Relaxed surfaces of Ba12V4O19 (C2)

Miller indices refer to the conventional cell with roughly a = 10.3 Å, b = 11.9 Å, c = 10.3 Å, beta = 89.8°. A slab's termination, or an adsorbate's site, needn't be the most stable one. Unless it was free, the lattice is the bulk crystal's, which may come from another functional.

A (110) slab (24 Ba, 38 O and 8 V atoms, net moment 8.6 μB), relaxed in r2SCAN with the first 29 atoms held:
70
Lattice="7.8613 0 0 0.0051 10.276 0 0 0 31.3831" pbc="T T F"
O 0.324 3.983 12.943
O 0.299 1.171 13.006
Ba 2.878 2.461 13.11
O 5.519 2.762 13.355
O 3.537 0.002 13.508
V 7.289 2.601 13.692
V 7.28 7.681 13.677
O 1.201 7.669 13.994
Ba 3.836 7.819 14.219
O 6.311 6.301 14.331
O 6.497 9.096 14.481
O 7.312 2.526 15.499
Ba 5.02 0.747 15.633
Ba 0.984 0.003 15.706
O 2.709 2.613 15.749
Ba 5.069 4.392 15.674
Ba 0.982 5.141 15.709
O 3.62 6.299 16.771
O 3.556 9.111 16.785
Ba 6.186 7.738 16.998
O 0.964 7.758 17.254
O 6.788 5.142 17.479
V 2.748 7.681 17.545
O 6.662 0.004 17.585
V 2.758 2.601 17.559
O 4.536 2.641 17.881
Ba 7.172 2.547 18.147
O 1.845 1.187 18.214
O 1.968 3.983 18.419
Ba 6 4.506 8.008
Ba 2.67 0.02 8.283
O 3.407 2.564 8.273
Ba 7.314 8.049 9.098
O 5.047 6.363 9.29
O 4.824 9.135 9.423
O 2.25 7.897 9.493
O 0.453 0.094 9.558
O 7.664 5.022 9.669
V 3.937 2.656 9.9
V 3.972 7.636 9.881
O 5.702 2.764 10.095
Ba 0.47 2.522 10.26
O 3.187 1.195 10.679
O 3.234 3.962 10.923
Ba 1.545 5.842 11.392
Ba 5.542 0.074 11.732
Ba 5.698 5.167 11.686
O 3.866 7.386 11.664
Ba 1.679 9.512 11.777
O 7.229 7.774 11.862
Ba 4.517 5.188 19.415
O 2.783 7.484 19.379
Ba 4.448 10.245 19.404
Ba 0.44 5.865 19.457
Ba 0.467 9.527 19.534
O 6.151 7.691 19.573
O 6.99 1.283 20.484
O 6.85 4.051 20.751
O 4.322 2.174 20.99
Ba 1.708 2.306 20.981
V 6.042 2.535 21.323
V 6.043 7.719 21.382
O 2.338 10.266 21.505
O 7.722 7.276 21.818
O 4.971 6.355 21.869
O 5.115 9.145 21.854
Ba 2.653 7.772 22.089
O 6.048 2.65 23.078
Ba 4.192 0.734 23.26
Ba 6.751 5.109 23.252

A (010) slab (24 Ba, 38 O and 8 V atoms, net moment 12 μB), relaxed in r2SCAN with the first 27 atoms held:
70
Lattice="10.258 0 0 0.0078 10.276 0 0 0 25.9383" pbc="T T F"
O 5.129 0 11.789
O 0.004 5.138 11.919
Ba 4.399 2.459 12.03
Ba 7.772 4.389 12.043
Ba 2.493 5.887 12.043
Ba 5.867 7.817 12.03
O 0 0 12.081
Ba 7.708 0.743 12.053
Ba 0.76 2.542 12.062
Ba 9.506 7.734 12.062
Ba 2.558 9.533 12.053
O 2.637 1.169 13.916
O 6.289 2.61 13.88
O 9.097 2.637 13.886
O 2.607 3.981 13.858
O 7.659 6.295 13.858
O 1.169 7.639 13.886
O 3.977 7.666 13.88
O 7.629 9.107 13.916
Ba 0.004 5.138 14.934
Ba 0 0 15.003
V 2.589 2.599 15.025
V 7.692 2.597 15.023
V 2.574 7.679 15.023
V 7.677 7.677 15.025
Ba 5.129 0 15.158
Ba 5.133 5.138 15.163
O 3.997 2.528 8.212
O 7.746 4.003 8.195
O 2.52 6.273 8.195
O 6.268 7.748 8.212
O 1.115 2.621 8.326
O 9.151 7.655 8.326
O 7.662 1.121 8.352
O 2.603 9.155 8.352
Ba 5.133 5.138 8.747
Ba 0 0 9.007
Ba 5.129 0 8.958
Ba 0.004 5.138 8.97
V 2.592 2.583 9.143
V 7.692 2.612 9.146
V 2.574 7.664 9.146
V 7.674 7.693 9.143
O 2.558 1.223 10.238
O 9.047 2.602 10.246
O 6.317 2.748 10.214
O 2.711 3.955 10.217
O 7.555 6.321 10.217
O 3.948 7.528 10.214
O 1.219 7.674 10.246
O 7.708 9.053 10.238
O 7.652 1.226 16.347
O 2.614 9.05 16.347
O 3.935 2.586 16.376
O 1.235 2.781 16.384
O 7.846 3.926 16.41
O 2.42 6.35 16.41
O 9.031 7.495 16.384
O 6.331 7.69 16.376
O 0 0 17.681
O 5.129 0 17.803
O 5.133 5.138 17.803
Ba 2.605 0.722 17.899
Ba 9.595 2.407 17.915
Ba 0.671 7.869 17.915
Ba 7.661 9.554 17.899
Ba 5.847 2.507 17.974
Ba 2.715 4.477 17.985
Ba 7.551 5.799 17.985
Ba 4.419 7.769 17.974

A (311) slab (48 Ba, 76 O and 16 V atoms, net moment 16.4 μB), relaxed in r2SCAN with the first 69 atoms held:
140
Lattice="12.9412 0 0 2.6775 15.5048 0 0 0 30.0592" pbc="T T F"
O 11.885 7.904 12.028
Ba 10.205 15.258 12.04
O 10.459 0.1 12.068
V 1.718 3.72 12.075
Ba 8.764 7.695 12.099
V 2.991 11.444 12.052
O 1.111 2.026 12.264
Ba 3.094 14.951 12.28
Ba 1.791 7.181 12.36
Ba 8.541 3.7 12.696
Ba 9.767 11.407 12.77
Ba 5.126 8.837 12.931
O 7.438 10.138 12.855
Ba 3.704 0.984 12.988
Ba 13.119 13.03 13.331
Ba 11.807 5.277 13.416
V 10.525 0.99 13.64
O 11.172 2.675 13.593
V 11.905 8.772 13.616
O 12.521 10.472 13.625
Ba 6.092 12.615 13.623
O 1.672 4.57 13.671
Ba 4.68 4.999 13.665
O 2.907 12.215 13.687
O 8.84 1.257 14.241
O 6.746 7.162 14.197
O 8.225 14.956 14.16
O 10.227 8.984 14.252
O 4.829 14.942 14.344
O 9.396 5.859 14.411
O 3.431 7.3 14.378
O 10.816 13.56 14.493
O 13.018 7.733 14.591
O 14.275 15.423 14.628
Ba 0.601 2.294 15.228
O 3.722 2.503 15.158
V 7.769 6.043 15.182
Ba 2.043 9.857 15.17
O 4.974 10.204 15.198
V 9.174 13.824 15.205
O 7.202 4.328 15.281
Ba 7.873 9.55 15.409
O 8.567 12.129 15.394
Ba 6.569 1.78 15.49
Ba 3.055 13.804 15.826
Ba 1.604 6.006 15.9
O 12.216 4.737 15.985
Ba 9.904 3.436 16.061
Ba 11.16 11.088 16.118
Ba 4.956 7.629 16.46
Ba 6.321 15.381 16.546
V 3.742 3.371 16.746
O 5.687 12.779 16.723
O 4.359 5.071 16.755
O 7.685 6.814 16.817
Ba 10.871 7.215 16.753
V 5.04 11.093 16.77
O 9.128 14.674 16.8
Ba 12.136 15.103 16.795
O 11.525 1.761 17.326
O 13.004 9.555 17.289
O 2.064 3.583 17.381
O 3.354 11.361 17.371
O 1.233 0.458 17.54
O 8.209 1.899 17.507
O 9.608 9.541 17.473
O 2.653 8.159 17.622
O 4.855 2.332 17.721
O 6.112 10.022 17.757
O 9.141 10.249 8.145
O 7.408 2.515 8.2
O 10.036 1.695 8.911
O 11.668 9.07 8.911
Ba 8.314 5.039 9.073
O 5.702 5.55 9.099
V 9.975 9.152 9.123
Ba 9.825 12.767 9.079
O 6.774 13.247 9.122
V 8.365 1.497 9.165
O 9.436 7.498 9.205
O 10.728 15.288 9.205
Ba 4.098 13.425 9.303
Ba 13.31 14.41 9.596
O 15.56 15.385 9.837
Ba 11.818 6.427 9.878
Ba 5.375 2.897 10.075
Ba 6.957 10.587 10.278
Ba 11.865 2.314 10.65
V 5.716 6.387 10.596
V 7.131 14.177 10.578
O 5.165 0.293 10.747
O 6.519 7.961 10.655
O 9.713 9.834 10.701
Ba 12.916 10.472 10.734
O 7.973 2.091 10.758
O 10.134 4.925 10.908
O 14.919 12.537 11.047
O 11.576 12.613 11.012
O 13.439 4.673 11.138
O 4.624 11.331 11.341
O 8.373 13.05 11.318
O 5.54 14.271 11.402
O 6.786 5.257 11.502
O 4.232 6.591 11.499
O 3.441 3.499 11.732
O 2.37 9.77 12.302
Ba 6.858 4.438 18.112
O 9.852 4.738 18.231
Ba 8.073 12.384 18.175
V 13.935 8.405 18.349
O 11.33 12.442 18.258
V 12.543 0.657 18.351
O 13.403 6.681 18.399
Ba 12.556 4.165 18.484
Ba 13.99 11.89 18.503
O 14.718 14.385 18.469
O 6.674 14.808 19.024
Ba 7.776 8.187 19.088
Ba 6.278 0.356 19.233
Ba 4.544 13.525 19.402
Ba 2.62 1.782 19.504
O 10.272 7.345 19.502
Ba 3.826 9.77 19.536
Ba 9.613 2.209 19.626
Ba 2.752 5.68 19.559
Ba 11.096 9.743 19.556
O 11.8 15.038 19.684
V 9.785 5.62 19.835
V 11.198 13.333 19.846
O 13.979 9.395 19.913
O 12.11 1.48 20.035
O 8.069 5.716 20.027
O 9.498 13.385 20.091
O 1.508 3.855 20.506
O 2.731 11.977 20.629
O 10.853 4.51 20.751
O 12.455 12.419 20.805
Ba 14.153 14.583 21.047
Ba 12.664 3.202 21.976
Ba 14.163 10.825 22.022
